Relaxed structures from a DFT study of an adlayer of CH3O on Cu(111)

They can include metastable forms and reference structures, such as a clean host or a free molecule. Learned potentials proposed many of the starting structures, and made any amorphous part.

A slab (C5Cu64H15O5), relaxed in rev-vdW-DF2 with the first 32 atoms held:
89
Lattice="10.2041 0 0 -5.102 8.837 0 0 0 25" pbc="T T F"
Cu 1.276 0.736 6
Cu 3.826 0.736 6
Cu 6.378 0.736 6
Cu 8.929 0.736 6
Cu 0 2.946 6
Cu 2.551 2.946 6
Cu 5.102 2.946 6
Cu 7.653 2.946 6
Cu -1.276 5.155 6
Cu 1.275 5.155 6
Cu 3.826 5.155 6
Cu 6.378 5.155 6
Cu -2.551 7.364 6
Cu 0 7.364 6
Cu 2.551 7.364 6
Cu 5.102 7.364 6
Cu 0 0 8.083
Cu 2.551 0 8.083
Cu 5.102 0 8.083
Cu 7.653 0 8.083
Cu -1.276 2.209 8.083
Cu 1.275 2.209 8.083
Cu 3.826 2.209 8.083
Cu 6.378 2.209 8.083
Cu -2.551 4.418 8.083
Cu 0 4.418 8.083
Cu 2.551 4.418 8.083
Cu 5.102 4.418 8.083
Cu -3.827 6.628 8.083
Cu -1.276 6.628 8.083
Cu 1.276 6.628 8.083
Cu 3.826 6.628 8.083
Cu -1.281 3.685 10.14
Cu 3.835 3.692 10.131
Cu 1.254 8.087 10.15
Cu -0.002 1.477 10.16
Cu 2.541 1.452 10.159
Cu 5.07 1.49 10.158
Cu 7.663 1.482 10.157
Cu 1.254 3.699 10.159
Cu 6.377 3.685 10.157
Cu -2.562 5.896 10.187
Cu -0.009 5.91 10.19
Cu 2.557 5.884 10.161
Cu 5.097 5.901 10.167
Cu -3.823 8.104 10.154
Cu -1.264 8.093 10.177
Cu 3.813 8.106 10.151
Cu 6.37 0.759 12.144
Cu 2.547 2.939 12.148
Cu 1.313 0.79 12.222
Cu 3.83 0.796 12.243
Cu 8.859 0.758 12.216
Cu 0.034 2.938 12.215
Cu 5.093 2.894 12.231
Cu 7.618 2.91 12.219
Cu 1.287 5.084 12.227
Cu -1.281 5.169 12.21
Cu 3.785 5.156 12.197
Cu 6.41 5.183 12.226
Cu -2.587 7.335 12.228
Cu 5.093 7.327 12.19
Cu 2.573 7.402 12.186
Cu -0.013 7.391 12.3
O -1.281 3.687 13.614
O 5.096 4.418 13.587
O 1.427 6.544 13.608
O 5.097 8.819 13.565
O -1.439 8.204 13.653
C -1.269 3.692 15.035
C 5.045 4.319 15.005
C 1.594 6.523 15.02
C 5.072 8.743 14.986
C -1.418 8.37 15.063
H 4.09 3.862 15.319
H 2.482 5.928 15.296
H -4.418 7.98 15.341
H 4.061 8.471 15.335
H 2.897 0.237 15.382
H 0.246 0.881 15.423
H 8.556 2.731 15.423
H 5.872 3.689 15.373
H -0.241 3.841 15.409
H -1.908 4.505 15.423
H 1.724 7.55 15.403
H -0.442 8.771 15.386
H 5.128 5.321 15.462
H 0.707 6.08 15.502
H -1.584 7.4 15.565

A slab (C5Cu64H15O5), relaxed in rev-vdW-DF2 with the first 32 atoms held:
89
Lattice="10.2041 0 0 -5.102 8.837 0 0 0 25" pbc="T T F"
Cu 1.276 0.736 6
Cu 3.826 0.736 6
Cu 6.378 0.736 6
Cu 8.929 0.736 6
Cu 0 2.946 6
Cu 2.551 2.946 6
Cu 5.102 2.946 6
Cu 7.653 2.946 6
Cu -1.276 5.155 6
Cu 1.275 5.155 6
Cu 3.826 5.155 6
Cu 6.378 5.155 6
Cu -2.551 7.364 6
Cu 0 7.364 6
Cu 2.551 7.364 6
Cu 5.102 7.364 6
Cu 0 0 8.083
Cu 2.551 0 8.083
Cu 5.102 0 8.083
Cu 7.653 0 8.083
Cu -1.276 2.209 8.083
Cu 1.275 2.209 8.083
Cu 3.826 2.209 8.083
Cu 6.378 2.209 8.083
Cu -2.551 4.418 8.083
Cu 0 4.418 8.083
Cu 2.551 4.418 8.083
Cu 5.102 4.418 8.083
Cu -3.827 6.628 8.083
Cu -1.276 6.628 8.083
Cu 1.276 6.628 8.083
Cu 3.826 6.628 8.083
Cu -1.286 3.689 10.144
Cu -3.84 8.111 10.125
Cu 1.266 8.091 10.129
Cu -0.009 1.484 10.162
Cu 2.53 1.474 10.167
Cu 5.076 1.508 10.16
Cu 7.661 1.486 10.162
Cu 1.273 3.685 10.205
Cu 3.822 3.678 10.177
Cu 6.351 3.678 10.194
Cu -2.561 5.875 10.152
Cu -0.01 5.891 10.159
Cu 2.549 5.885 10.165
Cu 5.092 5.905 10.159
Cu -1.259 8.122 10.163
Cu 3.805 8.105 10.161
Cu 6.365 0.743 12.132
Cu -2.545 7.371 12.141
Cu 1.297 0.744 12.193
Cu 3.824 0.675 12.218
Cu 8.848 0.759 12.23
Cu -0.001 2.937 12.215
Cu 7.615 2.91 12.232
Cu 1.266 5.11 12.236
Cu -1.286 5.203 12.219
Cu 3.782 5.185 12.193
Cu 6.437 5.225 12.211
Cu 5.103 7.342 12.186
Cu -0.05 7.392 12.233
Cu 2.559 7.406 12.194
Cu 5.123 2.909 12.327
Cu 2.491 2.958 12.257
O 10.195 0.002 13.579
O -1.293 3.707 13.616
O 5.131 4.607 13.587
O 1.287 6.635 13.589
O 3.598 2.023 13.665
C 3.47 1.697 15.042
C -1.271 3.715 15.036
C 5.133 4.705 15.004
C 1.282 6.75 15.007
C 5.113 8.785 14.999
H 2.902 0.76 15.176
H 5.459 5.71 15.322
H 1.376 7.81 15.302
H -4.243 8.168 15.346
H 0.12 0.962 15.419
H 8.54 2.762 15.43
H -0.237 3.848 15.403
H 5.82 3.957 15.437
H -1.892 4.541 15.425
H 4.12 4.52 15.4
H 2.126 6.184 15.44
H 0.338 6.354 15.418
H 4.175 8.342 15.377
H 4.469 1.564 15.495
H 2.943 2.504 15.58

A slab (C5Cu64H15O5), relaxed in rev-vdW-DF2 with the first 32 atoms held:
89
Lattice="10.2041 0 0 -5.102 8.837 0 0 0 25" pbc="T T F"
Cu 1.276 0.736 6
Cu 3.826 0.736 6
Cu 6.378 0.736 6
Cu 8.929 0.736 6
Cu 0 2.946 6
Cu 2.551 2.946 6
Cu 5.102 2.946 6
Cu 7.653 2.946 6
Cu -1.276 5.155 6
Cu 1.275 5.155 6
Cu 3.826 5.155 6
Cu 6.378 5.155 6
Cu -2.551 7.364 6
Cu 0 7.364 6
Cu 2.551 7.364 6
Cu 5.102 7.364 6
Cu 0 0 8.083
Cu 2.551 0 8.083
Cu 5.102 0 8.083
Cu 7.653 0 8.083
Cu -1.276 2.209 8.083
Cu 1.275 2.209 8.083
Cu 3.826 2.209 8.083
Cu 6.378 2.209 8.083
Cu -2.551 4.418 8.083
Cu 0 4.418 8.083
Cu 2.551 4.418 8.083
Cu 5.102 4.418 8.083
Cu -3.827 6.628 8.083
Cu -1.276 6.628 8.083
Cu 1.276 6.628 8.083
Cu 3.826 6.628 8.083
Cu 2.557 1.485 10.149
Cu 5.07 5.904 10.147
Cu -3.835 8.087 10.15
Cu -1.278 8.104 10.138
Cu 3.817 8.107 10.141
Cu -0.027 1.493 10.163
Cu 5.095 1.486 10.189
Cu 7.652 1.466 10.155
Cu -1.286 3.694 10.159
Cu 1.273 3.687 10.153
Cu 3.832 3.679 10.176
Cu 6.359 3.668 10.151
Cu -2.535 5.9 10.158
Cu -0.002 5.898 10.159
Cu 2.536 5.892 10.182
Cu 1.269 8.106 10.186
Cu 1.263 0.744 12.141
Cu 6.371 5.188 12.137
Cu 6.376 0.685 12.208
Cu 3.794 0.75 12.203
Cu 8.955 0.762 12.217
Cu -0.003 2.889 12.237
Cu 2.504 2.892 12.226
Cu 7.682 2.981 12.181
Cu -1.351 5.186 12.214
Cu 1.299 5.191 12.214
Cu 3.845 5.197 12.215
Cu 2.524 7.339 12.248
Cu -2.605 7.354 12.242
Cu 0.018 7.354 12.217
Cu 5.128 7.36 12.228
Cu 5.085 2.972 12.288
O 6.526 2.144 13.596
O 3.631 3.804 13.642
O -0.027 4.433 13.57
O -1.277 8.119 13.621
O 3.81 8.101 13.633
C 6.713 2.198 15.003
C -0.098 4.428 14.992
C 3.926 7.995 15.045
C -1.399 8.154 15.035
C 3.593 3.926 15.055
H 2.933 0.05 15.336
H 7.683 1.754 15.281
H 6.696 3.247 15.348
H -1.137 4.258 15.321
H 4.222 6.971 15.331
H 0.538 3.626 15.404
H 4.548 4.333 15.43
H 2.781 4.605 15.366
H 0.247 5.397 15.393
H -1.692 7.161 15.419
H 4.692 8.698 15.417
H 5.907 1.647 15.518
H 3.425 2.938 15.52
H 2.962 8.23 15.529
H -0.437 8.44 15.496

A slab (C6Cu64H18O6), relaxed in rev-vdW-DF2 with the first 32 atoms held:
94
Lattice="10.2041 0 0 -5.102 8.837 0 0 0 25" pbc="T T F"
Cu 1.276 0.736 6
Cu 3.826 0.736 6
Cu 6.378 0.736 6
Cu 8.929 0.736 6
Cu 0 2.946 6
Cu 2.551 2.946 6
Cu 5.102 2.946 6
Cu 7.653 2.946 6
Cu -1.276 5.155 6
Cu 1.275 5.155 6
Cu 3.826 5.155 6
Cu 6.378 5.155 6
Cu -2.551 7.364 6
Cu 0 7.364 6
Cu 2.551 7.364 6
Cu 5.102 7.364 6
Cu 0 0 8.083
Cu 2.551 0 8.083
Cu 5.102 0 8.083
Cu 7.653 0 8.083
Cu -1.276 2.209 8.083
Cu 1.275 2.209 8.083
Cu 3.826 2.209 8.083
Cu 6.378 2.209 8.083
Cu -2.551 4.418 8.083
Cu 0 4.418 8.083
Cu 2.551 4.418 8.083
Cu 5.102 4.418 8.083
Cu -3.827 6.628 8.083
Cu -1.276 6.628 8.083
Cu 1.276 6.628 8.083
Cu 3.826 6.628 8.083
Cu 7.657 1.464 10.148
Cu 0.001 5.905 10.149
Cu 5.084 5.891 10.145
Cu 1.252 8.116 10.149
Cu 3.846 8.108 10.149
Cu -0.007 1.493 10.17
Cu 2.547 1.472 10.175
Cu 5.098 1.487 10.175
Cu -1.275 3.677 10.168
Cu 1.261 3.68 10.175
Cu 3.841 3.672 10.171
Cu 6.362 3.683 10.171
Cu -2.551 5.899 10.169
Cu 2.544 5.872 10.15
Cu -3.821 8.095 10.176
Cu -1.299 8.09 10.165
Cu 1.295 0.729 12.199
Cu 6.397 0.67 12.216
Cu 8.888 0.693 12.214
Cu 3.817 0.76 12.203
Cu 2.529 2.919 12.2
Cu 7.686 2.972 12.176
Cu 6.37 5.115 12.178
Cu -1.318 5.175 12.178
Cu 1.317 5.213 12.216
Cu 3.806 5.207 12.216
Cu 0.042 7.356 12.209
Cu 2.544 7.365 12.157
Cu 5.027 7.375 12.216
Cu 0.003 2.926 12.287
Cu 5.077 2.951 12.29
Cu -2.541 7.378 12.282
O 6.513 2.147 13.594
O -0.016 4.564 13.595
O 6.258 6.539 13.597
O -0.01 1.255 13.656
O 3.63 3.798 13.654
O -1.086 8.208 13.66
C 6.606 2.162 15.012
C -0.076 4.634 15.013
C 6.229 6.456 15.015
C -0.01 1.053 15.06
C 3.46 3.906 15.058
C -0.898 8.308 15.062
H 9.783 0.06 15.311
H 2.807 4.761 15.307
H 0.171 8.442 15.304
H 7.288 1.368 15.361
H 6.991 3.137 15.359
H -1.112 4.474 15.361
H 0.264 5.624 15.363
H 6.882 5.636 15.366
H 5.201 6.263 15.368
H 3.643 0.334 15.467
H 1.019 1.118 15.459
H 5.615 1.997 15.463
H 3.001 2.985 15.463
H 0.567 3.862 15.464
H -3.622 7.399 15.461
H -0.626 1.819 15.561
H 4.433 4.057 15.555
H -1.256 7.394 15.565

A slab (C6Cu64H18O6), relaxed in rev-vdW-DF2 with the first 32 atoms held:
94
Lattice="10.2041 0 0 -5.102 8.837 0 0 0 25" pbc="T T F"
Cu 1.276 0.736 6
Cu 3.826 0.736 6
Cu 6.378 0.736 6
Cu 8.929 0.736 6
Cu 0 2.946 6
Cu 2.551 2.946 6
Cu 5.102 2.946 6
Cu 7.653 2.946 6
Cu -1.276 5.155 6
Cu 1.275 5.155 6
Cu 3.826 5.155 6
Cu 6.378 5.155 6
Cu -2.551 7.364 6
Cu 0 7.364 6
Cu 2.551 7.364 6
Cu 5.102 7.364 6
Cu 0 0 8.083
Cu 2.551 0 8.083
Cu 5.102 0 8.083
Cu 7.653 0 8.083
Cu -1.276 2.209 8.083
Cu 1.275 2.209 8.083
Cu 3.826 2.209 8.083
Cu 6.378 2.209 8.083
Cu -2.551 4.418 8.083
Cu 0 4.418 8.083
Cu 2.551 4.418 8.083
Cu 5.102 4.418 8.083
Cu -3.827 6.628 8.083
Cu -1.276 6.628 8.083
Cu 1.276 6.628 8.083
Cu 3.826 6.628 8.083
Cu 7.659 1.462 10.148
Cu 0.001 5.902 10.149
Cu 5.085 5.889 10.146
Cu 1.254 8.113 10.148
Cu 3.848 8.107 10.15
Cu -0.006 1.492 10.17
Cu 2.548 1.469 10.174
Cu 5.099 1.485 10.176
Cu -1.275 3.676 10.169
Cu 1.263 3.678 10.173
Cu 3.843 3.671 10.172
Cu 6.363 3.679 10.172
Cu -2.55 5.897 10.169
Cu 2.546 5.869 10.151
Cu -3.819 8.092 10.176
Cu -1.297 8.088 10.165
Cu 1.295 0.726 12.197
Cu 6.399 0.667 12.21
Cu 8.893 0.689 12.217
Cu 3.819 0.756 12.205
Cu 2.531 2.913 12.196
Cu 7.688 2.966 12.179
Cu 6.372 5.11 12.176
Cu -1.317 5.17 12.181
Cu 1.322 5.208 12.213
Cu 3.808 5.204 12.222
Cu 0.045 7.351 12.206
Cu 2.548 7.362 12.157
Cu 5.031 7.37 12.218
Cu 0.005 2.925 12.284
Cu 5.078 2.945 12.294
Cu -2.539 7.373 12.285
O 6.528 2.126 13.598
O 3.646 3.777 13.649
O -0.005 4.56 13.594
O 6.256 6.524 13.602
O -0.001 1.251 13.66
O -1.088 8.193 13.656
C 6.675 2.063 15.011
C -0.02 4.604 15.013
C 6.207 6.388 15.015
C 0.037 1.016 15.059
C 3.532 3.809 15.063
C -0.92 8.238 15.063
H 9.835 0.018 15.297
H 7.363 1.247 15.291
H 6.844 5.546 15.342
H 5.173 6.198 15.348
H 0.145 8.366 15.325
H 1.077 1.069 15.431
H 3.094 2.865 15.435
H 7.082 3.015 15.396
H 0.625 3.813 15.428
H -1.047 4.453 15.391
H 2.885 4.645 15.382
H 0.348 5.58 15.372
H 3.611 0.244 15.494
H 5.7 1.88 15.49
H 4.523 3.939 15.528
H -3.636 7.308 15.502
H -1.28 7.303 15.524
H -0.562 1.772 15.595

A slab (C6Cu64H18O6), relaxed in rev-vdW-DF2 with the first 32 atoms held:
94
Lattice="10.2041 0 0 -5.102 8.837 0 0 0 25" pbc="T T F"
Cu 1.276 0.736 6
Cu 3.826 0.736 6
Cu 6.378 0.736 6
Cu 8.929 0.736 6
Cu 0 2.946 6
Cu 2.551 2.946 6
Cu 5.102 2.946 6
Cu 7.653 2.946 6
Cu -1.276 5.155 6
Cu 1.275 5.155 6
Cu 3.826 5.155 6
Cu 6.378 5.155 6
Cu -2.551 7.364 6
Cu 0 7.364 6
Cu 2.551 7.364 6
Cu 5.102 7.364 6
Cu 0 0 8.083
Cu 2.551 0 8.083
Cu 5.102 0 8.083
Cu 7.653 0 8.083
Cu -1.276 2.209 8.083
Cu 1.275 2.209 8.083
Cu 3.826 2.209 8.083
Cu 6.378 2.209 8.083
Cu -2.551 4.418 8.083
Cu 0 4.418 8.083
Cu 2.551 4.418 8.083
Cu 5.102 4.418 8.083
Cu -3.827 6.628 8.083
Cu -1.276 6.628 8.083
Cu 1.276 6.628 8.083
Cu 3.826 6.628 8.083
Cu -2.549 5.884 10.147
Cu 5.09 5.89 10.148
Cu -3.834 8.102 10.147
Cu 1.265 8.125 10.147
Cu -0.02 1.496 10.173
Cu 2.559 1.487 10.17
Cu 5.113 1.482 10.175
Cu 7.635 1.469 10.169
Cu -1.262 3.675 10.173
Cu 1.268 3.67 10.202
Cu 3.803 3.675 10.174
Cu 6.376 3.689 10.174
Cu -0.001 5.907 10.151
Cu 2.543 5.875 10.157
Cu -1.293 8.101 10.151
Cu 3.849 8.116 10.166
Cu 2.56 7.362 12.146
Cu 1.265 0.669 12.151
Cu 8.935 0.689 12.229
Cu 3.79 0.755 12.185
Cu 5.126 2.941 12.204
Cu 7.638 2.993 12.213
Cu 6.37 5.123 12.203
Cu -1.324 5.188 12.181
Cu 1.318 5.215 12.216
Cu 3.803 5.21 12.225
Cu 0.018 7.337 12.185
Cu -2.515 7.386 12.179
Cu 5.043 7.376 12.244
Cu 6.403 0.738 12.276
Cu -0.042 2.932 12.301
Cu 2.566 2.948 12.3
O 1.282 1.945 13.644
O -0.028 4.663 13.61
O -3.777 6.625 13.582
O -0.114 8.783 13.607
O 7.86 1.627 13.665
O 4.012 3.788 13.656
C 1.374 1.538 15
C -0.004 4.957 14.999
C -3.693 6.597 15.002
C -0.049 8.787 15.025
C 7.99 1.76 15.07
C 4.11 3.881 15.068
H 0.587 0.802 15.24
H 2.354 1.071 15.201
H -0.02 6.046 15.169
H -1.306 2.329 15.325
H -3.09 5.734 15.335
H 5.064 0.986 15.405
H 5.157 4.053 15.375
H 3.495 4.719 15.442
H 5.502 6.517 15.442
H -3.221 7.52 15.377
H 0.87 8.28 15.367
H 8.058 0.764 15.544
H 7.115 2.29 15.489
H 3.757 2.95 15.542
H -0.88 4.513 15.503
H 0.913 4.548 15.458
H -0.92 8.263 15.455
H 1.256 2.405 15.673

A slab (C6Cu64H18O6), relaxed in rev-vdW-DF2 with the first 32 atoms held:
94
Lattice="10.2041 0 0 -5.102 8.837 0 0 0 25" pbc="T T F"
Cu 1.276 0.736 6
Cu 3.826 0.736 6
Cu 6.378 0.736 6
Cu 8.929 0.736 6
Cu 0 2.946 6
Cu 2.551 2.946 6
Cu 5.102 2.946 6
Cu 7.653 2.946 6
Cu -1.276 5.155 6
Cu 1.275 5.155 6
Cu 3.826 5.155 6
Cu 6.378 5.155 6
Cu -2.551 7.364 6
Cu 0 7.364 6
Cu 2.551 7.364 6
Cu 5.102 7.364 6
Cu 0 0 8.083
Cu 2.551 0 8.083
Cu 5.102 0 8.083
Cu 7.653 0 8.083
Cu -1.276 2.209 8.083
Cu 1.275 2.209 8.083
Cu 3.826 2.209 8.083
Cu 6.378 2.209 8.083
Cu -2.551 4.418 8.083
Cu 0 4.418 8.083
Cu 2.551 4.418 8.083
Cu 5.102 4.418 8.083
Cu -3.827 6.628 8.083
Cu -1.276 6.628 8.083
Cu 1.276 6.628 8.083
Cu 3.826 6.628 8.083
Cu -0.022 1.461 10.149
Cu 2.533 1.473 10.148
Cu -2.546 5.897 10.147
Cu 5.096 5.903 10.146
Cu 5.101 1.491 10.171
Cu 7.666 1.467 10.163
Cu -1.299 3.702 10.162
Cu 1.297 3.695 10.171
Cu 3.837 3.673 10.177
Cu 6.366 3.664 10.167
Cu 0.008 5.895 10.159
Cu 2.563 5.886 10.166
Cu -3.819 8.096 10.152
Cu -1.27 8.109 10.164
Cu 1.257 8.097 10.176
Cu 3.802 8.114 10.187
Cu 6.446 5.185 12.145
Cu 3.818 0.698 12.184
Cu 6.344 0.703 12.191
Cu 1.281 0.777 12.187
Cu 0.006 2.965 12.15
Cu 2.498 2.956 12.232
Cu 7.695 2.986 12.223
Cu -1.25 5.095 12.239
Cu 1.286 5.098 12.25
Cu 3.816 5.163 12.202
Cu 5.091 7.315 12.186
Cu -2.605 7.409 12.186
Cu 0.004 7.393 12.238
Cu 2.566 7.366 12.221
Cu 8.91 0.764 12.294
Cu 5.138 2.938 12.284
O 7.426 1.555 13.641
O 3.642 2.052 13.631
O 5.246 4.612 13.614
O -1.375 6.624 13.57
O -4.981 8.737 13.608
O 1.686 6.409 13.726
C 3.352 1.893 15.012
C 5.615 4.731 14.981
H 3.28 5.986 15.02
C 2.185 6.115 15.022
C -1.264 6.693 14.987
C -4.944 8.698 15.027
C 7.314 1.501 15.055
H 6.64 4.351 15.136
H 2.503 1.206 15.161
H 5.588 5.788 15.302
H -0.873 7.679 15.292
H 7.33 0.453 15.4
H 0.14 0.886 15.438
H 6.369 1.963 15.386
H 1.731 5.183 15.406
H -0.576 5.913 15.351
H 4.387 8.149 15.419
H -4.026 8.195 15.379
H 4.228 1.48 15.544
H 8.152 2.044 15.527
H 3.092 2.868 15.461
H -2.251 6.542 15.456
H 4.925 4.155 15.62
H 1.93 6.934 15.72

A slab (C7Cu64H21O7), relaxed in rev-vdW-DF2 with the first 32 atoms held:
99
Lattice="10.2041 0 0 -5.102 8.837 0 0 0 25" pbc="T T F"
Cu 1.276 0.736 6
Cu 3.826 0.736 6
Cu 6.378 0.736 6
Cu 8.929 0.736 6
Cu 0 2.946 6
Cu 2.551 2.946 6
Cu 5.102 2.946 6
Cu 7.653 2.946 6
Cu -1.276 5.155 6
Cu 1.275 5.155 6
Cu 3.826 5.155 6
Cu 6.378 5.155 6
Cu -2.551 7.364 6
Cu 0 7.364 6
Cu 2.551 7.364 6
Cu 5.102 7.364 6
Cu 0 0 8.083
Cu 2.551 0 8.083
Cu 5.102 0 8.083
Cu 7.653 0 8.083
Cu -1.276 2.209 8.083
Cu 1.275 2.209 8.083
Cu 3.826 2.209 8.083
Cu 6.378 2.209 8.083
Cu -2.551 4.418 8.083
Cu 0 4.418 8.083
Cu 2.551 4.418 8.083
Cu 5.102 4.418 8.083
Cu -3.827 6.628 8.083
Cu -1.276 6.628 8.083
Cu 1.276 6.628 8.083
Cu 3.826 6.628 8.083
Cu 7.659 1.46 10.132
Cu 0.002 5.909 10.147
Cu -1.297 8.092 10.144
Cu -0.009 1.49 10.171
Cu 2.561 1.482 10.166
Cu 5.105 1.49 10.176
Cu -1.257 3.676 10.174
Cu 1.281 3.672 10.187
Cu 3.819 3.666 10.197
Cu 6.355 3.684 10.156
Cu -2.543 5.881 10.15
Cu 2.545 5.894 10.171
Cu 5.089 5.9 10.163
Cu -3.841 8.09 10.172
Cu 1.272 8.112 10.166
Cu 3.849 8.092 10.162
Cu 7.678 2.959 12.149
Cu 1.278 0.666 12.153
Cu 3.835 0.736 12.182
Cu 6.398 0.71 12.208
Cu 8.933 0.77 12.19
Cu 6.381 5.099 12.178
Cu -1.316 5.173 12.178
Cu 1.302 5.211 12.197
Cu 3.808 5.201 12.2
Cu -2.533 7.365 12.206
Cu 0.018 7.373 12.208
Cu 2.523 7.359 12.211
Cu -0.039 2.932 12.307
Cu 2.558 2.93 12.288
Cu 5.098 2.943 12.294
Cu 5.063 7.368 12.296
O 1.246 1.958 13.624
O 6.625 2.148 13.649
O -0.016 4.708 13.617
O -3.747 6.503 13.597
O 3.855 3.866 13.672
O 3.649 8.191 13.669
O -0.968 8.308 13.718
C 1.173 1.742 15.024
H 8.156 1.911 15.047
C 7.141 2.337 14.96
C 0.001 5.04 14.998
C -3.52 6.552 15
C -0.52 8.692 15.01
H 4.496 0.945 15.149
C 3.966 3.887 15.083
C 3.493 7.903 15.051
H 7.2 3.415 15.195
H -0.312 6.084 15.153
H 3.371 6.816 15.204
H 0.537 8.413 15.164
H 1.919 0.993 15.34
H 0.169 1.377 15.304
H -2.654 5.926 15.272
H -3.312 7.588 15.311
H 4.971 4.216 15.392
H 1.018 4.916 15.407
H 3.789 2.881 15.499
H 3.222 4.576 15.522
H 5.799 6.191 15.546
H 2.602 8.41 15.458
H 1.365 2.68 15.568
H -0.683 4.376 15.556
H 4.376 8.238 15.621
H 6.49 1.853 15.709
H -1.126 8.193 15.789

A slab (C7Cu64H21O7), relaxed in rev-vdW-DF2 with the first 32 atoms held:
99
Lattice="10.2041 0 0 -5.102 8.837 0 0 0 25" pbc="T T F"
Cu 1.276 0.736 6
Cu 3.826 0.736 6
Cu 6.378 0.736 6
Cu 8.929 0.736 6
Cu 0 2.946 6
Cu 2.551 2.946 6
Cu 5.102 2.946 6
Cu 7.653 2.946 6
Cu -1.276 5.155 6
Cu 1.275 5.155 6
Cu 3.826 5.155 6
Cu 6.378 5.155 6
Cu -2.551 7.364 6
Cu 0 7.364 6
Cu 2.551 7.364 6
Cu 5.102 7.364 6
Cu 0 0 8.083
Cu 2.551 0 8.083
Cu 5.102 0 8.083
Cu 7.653 0 8.083
Cu -1.276 2.209 8.083
Cu 1.275 2.209 8.083
Cu 3.826 2.209 8.083
Cu 6.378 2.209 8.083
Cu -2.551 4.418 8.083
Cu 0 4.418 8.083
Cu 2.551 4.418 8.083
Cu 5.102 4.418 8.083
Cu -3.827 6.628 8.083
Cu -1.276 6.628 8.083
Cu 1.276 6.628 8.083
Cu 3.826 6.628 8.083
Cu -0.001 5.901 10.139
Cu -1.302 8.099 10.149
Cu -0.016 1.49 10.163
Cu 2.565 1.485 10.168
Cu 5.104 1.48 10.162
Cu 7.63 1.465 10.157
Cu -1.263 3.675 10.168
Cu 1.282 3.655 10.184
Cu 3.799 3.692 10.207
Cu 6.378 3.691 10.179
Cu -2.547 5.881 10.151
Cu 2.563 5.883 10.168
Cu 5.091 5.888 10.177
Cu -3.847 8.101 10.165
Cu 1.275 8.109 10.16
Cu 3.831 8.113 10.158
Cu 1.268 0.699 12.164
Cu 3.796 0.739 12.188
Cu 8.944 0.737 12.193
Cu 5.148 2.934 12.197
Cu 7.657 2.968 12.204
Cu 6.408 5.119 12.23
Cu -1.309 5.177 12.184
Cu 1.316 5.172 12.152
Cu -0.013 7.314 12.175
Cu -2.546 7.384 12.199
Cu 2.486 7.395 12.171
Cu 5.104 7.409 12.227
Cu 6.383 0.753 12.257
Cu -0.015 2.93 12.281
Cu 2.555 2.912 12.334
Cu 3.841 5.145 12.295
O 0.043 4.596 13.59
O 3.727 6.823 13.599
O -0.071 8.745 13.597
O 7.875 1.609 13.679
O 1.317 1.855 13.746
O 4.021 3.593 13.688
O -3.417 6.42 13.716
H -1.725 6.277 14.943
H 2.569 0.776 15.027
C 1.575 1.256 15.009
C 8.117 1.958 15.035
C 0.378 4.693 14.969
C -2.825 6.25 14.996
C 3.802 7.041 15
C 0.169 8.72 14.999
C 4.205 3.624 15.093
H 0.821 0.481 15.238
H -1.026 2.211 15.186
H 1.255 4.062 15.181
H 0.619 5.738 15.235
H 1.074 8.129 15.22
H 3.855 8.12 15.219
H 7.502 2.83 15.324
H 5.205 4.02 15.345
H 5.424 0.906 15.378
H 7.082 5.281 15.438
H 4.701 6.553 15.408
H 4.111 2.611 15.519
H 2.912 6.623 15.503
H -0.687 8.269 15.531
H 3.448 4.269 15.568
H -0.463 4.358 15.599
H 7.856 1.119 15.703
H -3.16 7.057 15.674
H 1.542 2.018 15.81

A slab (C7Cu64H21O7), relaxed in rev-vdW-DF2 with the first 32 atoms held:
99
Lattice="10.2041 0 0 -5.102 8.837 0 0 0 25" pbc="T T F"
Cu 1.276 0.736 6
Cu 3.826 0.736 6
Cu 6.378 0.736 6
Cu 8.929 0.736 6
Cu 0 2.946 6
Cu 2.551 2.946 6
Cu 5.102 2.946 6
Cu 7.653 2.946 6
Cu -1.276 5.155 6
Cu 1.275 5.155 6
Cu 3.826 5.155 6
Cu 6.378 5.155 6
Cu -2.551 7.364 6
Cu 0 7.364 6
Cu 2.551 7.364 6
Cu 5.102 7.364 6
Cu 0 0 8.083
Cu 2.551 0 8.083
Cu 5.102 0 8.083
Cu 7.653 0 8.083
Cu -1.276 2.209 8.083
Cu 1.275 2.209 8.083
Cu 3.826 2.209 8.083
Cu 6.378 2.209 8.083
Cu -2.551 4.418 8.083
Cu 0 4.418 8.083
Cu 2.551 4.418 8.083
Cu 5.102 4.418 8.083
Cu -3.827 6.628 8.083
Cu -1.276 6.628 8.083
Cu 1.276 6.628 8.083
Cu 3.826 6.628 8.083
Cu 7.662 1.459 10.133
Cu 0.003 5.901 10.143
Cu -1.295 8.088 10.148
Cu -0.01 1.485 10.178
Cu 2.557 1.48 10.161
Cu 5.108 1.487 10.168
Cu -1.256 3.674 10.179
Cu 1.28 3.666 10.18
Cu 3.826 3.666 10.189
Cu 6.361 3.681 10.157
Cu -2.542 5.89 10.162
Cu 2.547 5.889 10.166
Cu 5.09 5.897 10.163
Cu -3.831 8.086 10.192
Cu 1.274 8.109 10.161
Cu 3.857 8.091 10.16
Cu 1.275 0.686 12.167
Cu 3.837 0.749 12.165
Cu 6.391 0.698 12.201
Cu 8.924 0.757 12.2
Cu 7.688 2.951 12.16
Cu 6.385 5.094 12.172
Cu -1.316 5.17 12.181
Cu 1.309 5.194 12.188
Cu 3.813 5.199 12.202
Cu 0.04 7.358 12.199
Cu 2.535 7.351 12.196
Cu -0.022 2.912 12.315
Cu 2.556 2.927 12.269
Cu 5.101 2.941 12.286
Cu -2.523 7.373 12.265
Cu 5.069 7.366 12.3
O 6.591 2.137 13.634
O -0.011 4.667 13.602
O 6.405 6.465 13.611
O 1.196 1.903 13.701
O 3.813 3.829 13.653
O -1.066 8.247 13.653
O 3.615 8.179 13.689
C 0.831 1.582 15.033
C 7.01 2.294 14.983
C 0.109 4.921 14.992
C -3.691 6.423 15.025
C 3.257 7.863 15.026
C -0.908 8.53 15.034
C 3.848 3.725 15.065
H 5.198 0.101 15.235
H 0.743 0.492 15.169
H 7.948 1.745 15.166
H 7.183 3.362 15.206
H 0.37 5.978 15.173
H 3.302 6.771 15.189
H 2.227 8.197 15.248
H -0.14 2.037 15.296
H -2.871 5.749 15.33
H 3.444 0.433 15.362
H 3.686 2.679 15.373
H 0.898 4.287 15.427
H -3.478 7.427 15.424
H 4.825 4.051 15.456
H 3.061 4.351 15.52
H -0.841 4.697 15.51
H 5.574 6.062 15.474
H -1.04 7.615 15.636
H 6.239 1.918 15.677
H 1.588 1.965 15.742
H 3.943 8.352 15.741
